Relaxed structures: Fm-3m Yb(110) on Fm-3m BaO(100)

3 cells of Yb(110) on 4 of BaO(100), with [001] along [001]; the film is strained by +3.1% and −2.8% in the plane and −0.8% along its normal. The learned potential PET-MAD placed the film on the substrate, for up to three pairs of terminations. DFT then relaxed up to 6 Å on each side of the interface, with the rest of the substrate held and the rest of the film rigid, and the same atoms of each slab alone.

The interface (Ba28O28Yb21), relaxed in r2SCAN+rVV10:
77
Lattice="3.9007 3.9007 0 -7.8013 7.8013 0 0 0 44.8" pbc="T T F"
Ba -0.001 3.9 6.874
Ba 3.9 3.899 6.874
Ba -3.901 7.8 6.874
Ba -0.001 7.8 6.874
O -1.955 5.843 7.012
O 1.946 5.843 7.012
O -5.856 9.743 7.012
O -1.955 9.743 7.012
O -0.007 3.905 9.546
O 3.893 3.905 9.546
O -3.908 7.806 9.546
O -0.007 7.806 9.546
Ba -1.947 1.954 9.604
Ba 1.953 1.954 9.604
Ba -5.848 5.855 9.604
Ba -1.947 5.855 9.604
Ba 0 0 12.384
O -1.95 1.95 12.384
O 1.95 1.95 12.384
Ba -3.901 3.901 12.384
Ba 0 3.901 12.384
O -5.851 5.851 12.384
O -1.95 5.851 12.384
Ba -3.901 7.801 12.384
O 0 0 15.142
Ba -1.95 1.95 15.142
Ba 1.95 1.95 15.142
O -3.901 3.901 15.142
O 0 3.901 15.142
Ba -5.851 5.851 15.142
Ba -1.95 5.851 15.142
O -3.901 7.801 15.142
Ba 0 0 17.9
O -1.95 1.95 17.9
O 1.95 1.95 17.9
Ba -3.901 3.901 17.9
Ba 0 3.901 17.9
O -5.851 5.851 17.9
O -1.95 5.851 17.9
Ba -3.901 7.801 17.9
Ba -1.949 1.949 20.608
Ba 1.933 1.968 20.626
Ba -1.931 5.832 20.626
O -3.923 3.922 20.73
Ba -5.85 5.85 20.669
O -7.778 7.777 20.731
O -3.9 7.801 20.723
O 0.001 3.9 20.772
O -1.947 1.95 23.143
Ba -3.899 7.8 23.329
Ba -0.128 0.127 23.455
Ba -3.77 3.769 23.455
Ba 0.002 3.898 23.499
O -5.849 5.849 23.473
O 1.938 1.962 23.814
O -1.934 5.835 23.813
Yb -5.848 5.849 25.62
Yb -2.038 5.938 26.028
Yb -5.76 9.659 26.029
Yb 1.954 5.846 27.543
Yb -0.528 8.327 28.217
Yb -3.366 11.166 28.218
Yb -3.896 7.795 29.369
Yb 1.268 2.63 29.731
Yb -1.258 5.157 29.729
Yb 1.957 5.842 31.465
Yb -0.643 8.442 31.465
Yb -3.244 11.043 31.465
Yb 1.303 2.592 33.451
Yb -1.297 5.192 33.451
Yb -3.898 7.793 33.451
Yb 1.95 5.841 35.359
Yb -0.65 8.441 35.359
Yb -3.25 11.042 35.359
Yb 1.304 2.588 37.297
Yb -1.297 5.189 37.297
Yb -3.897 7.789 37.297

The strained slab of Fm-3m Yb(110) alone (Yb21), relaxed in r2SCAN+rVV10:
21
Lattice="3.9007 3.9007 0 -7.8013 7.8013 0 0 0 25.6" pbc="T T F"
Yb 1.312 2.587 7.453
Yb -1.288 5.188 7.453
Yb -3.889 7.788 7.453
Yb 1.962 5.838 9.246
Yb -0.638 8.438 9.246
Yb -3.239 11.039 9.246
Yb 1.313 2.587 11.023
Yb -1.287 5.187 11.023
Yb -3.888 7.788 11.023
Yb -1.937 1.937 12.787
Yb -4.537 4.537 12.787
Yb -7.137 7.138 12.787
Yb 1.31 2.587 14.773
Yb -1.29 5.188 14.773
Yb -3.891 7.788 14.773
Yb 1.958 5.836 16.68
Yb -0.643 8.437 16.68
Yb -3.243 11.037 16.68
Yb 1.311 2.584 18.619
Yb -1.29 5.184 18.619
Yb -3.89 7.785 18.619
